Relaxed structures from a DFT study of the bcc Mo(001) / Ru-terminated CsCl-type RuAl(001) junction

They can include metastable forms and reference structures, such as a clean host or a free molecule. Learned potentials proposed many of the starting structures, and made any amorphous part.

The stack (Al6Mo14Ru8), relaxed in r2SCAN under constraints:
28
Lattice="4.3373 0 0 0 4.3373 0 0 0 33" pbc="T T F"
Mo 2.169 0 6.5
Mo 0 2.169 6.5
Mo 0 0 8.106
Mo 2.169 2.169 8.106
Mo 2.169 0 9.711
Mo 0 2.169 9.711
Mo 0 0 11.302
Mo 2.169 2.169 11.302
Mo 2.169 0 12.93
Mo 0 2.168 12.93
Mo 0 0 14.498
Mo 2.169 2.168 14.498
Mo 2.169 0 16.137
Mo 0 2.168 16.137
Ru 2.169 2.168 17.62
Ru 0 4.337 17.62
Al 2.169 0 19.238
Al 0 2.168 19.238
Ru 2.169 2.168 20.601
Ru 0 4.337 20.601
Al 0 2.168 22.064
Al 2.169 4.337 22.064
Ru 2.169 2.168 23.518
Ru 0 4.337 23.518
Al 0 2.168 24.974
Al 2.169 4.337 24.974
Ru 2.169 2.168 26.43
Ru 0 4.337 26.43

The stack (Al6Mo14Ru8, net moment 3.2 μB), relaxed in r2SCAN under constraints:
28
Lattice="4.3373 0 0 0 4.3373 0 0 0 33" pbc="T T F"
Mo 2.169 0 6.5
Mo 0 2.169 6.5
Mo 0 0 8.106
Mo 2.169 2.169 8.106
Mo 2.169 0 9.711
Mo 0 2.169 9.711
Mo 0 0 11.301
Mo 2.169 2.169 11.301
Mo 2.169 0 12.928
Mo 0 2.168 12.928
Mo 0 0 14.494
Mo 2.169 2.168 14.494
Mo 2.169 0 16.132
Mo 0 2.168 16.132
Ru 2.169 2.168 17.616
Ru 0 4.337 17.616
Al 2.169 0 19.234
Al 0 2.168 19.234
Ru 2.169 2.168 20.59
Ru 0 4.337 20.59
Al 0 2.168 22.059
Al 2.169 4.337 22.059
Ru 2.169 2.168 23.518
Ru 0 4.337 23.518
Al 0 2.168 24.974
Al 2.169 4.337 24.974
Ru 2.169 2.168 26.43
Ru 0 4.337 26.43

One of the parted halves (Al6Ru8), relaxed in r2SCAN with the first 6 atoms held:
14
Lattice="4.3373 0 0 0 4.3373 0 0 0 33" pbc="T T F"
Ru 2.169 2.168 23.518
Ru 0 4.337 23.518
Al 0 2.168 24.974
Al 2.169 4.337 24.974
Ru 2.169 2.168 26.43
Ru 0 4.337 26.43
Ru 0.001 0.426 17.767
Ru 2.17 1.742 17.768
Al 0.001 2.34 19.237
Al 2.169 4.165 19.238
Ru 0.001 0.057 20.618
Ru 2.169 2.11 20.618
Al 0 2.196 22.082
Al 2.169 4.308 22.082

One of the parted halves (Al6Ru8, net moment 0.3 μB), relaxed in r2SCAN with the first 6 atoms held:
14
Lattice="4.3373 0 0 0 4.3373 0 0 0 33" pbc="T T F"
Ru 2.169 2.168 23.518
Ru 0 4.337 23.518
Al 0 2.168 24.974
Al 2.169 4.337 24.974
Ru 2.169 2.168 26.43
Ru 0 4.337 26.43
Ru 4.337 0.303 17.779
Ru 2.169 1.864 17.779
Al 4.337 2.305 19.212
Al 2.169 4.199 19.212
Ru 0 0.05 20.604
Ru 2.168 2.117 20.605
Al 0 2.193 22.075
Al 2.169 4.312 22.075
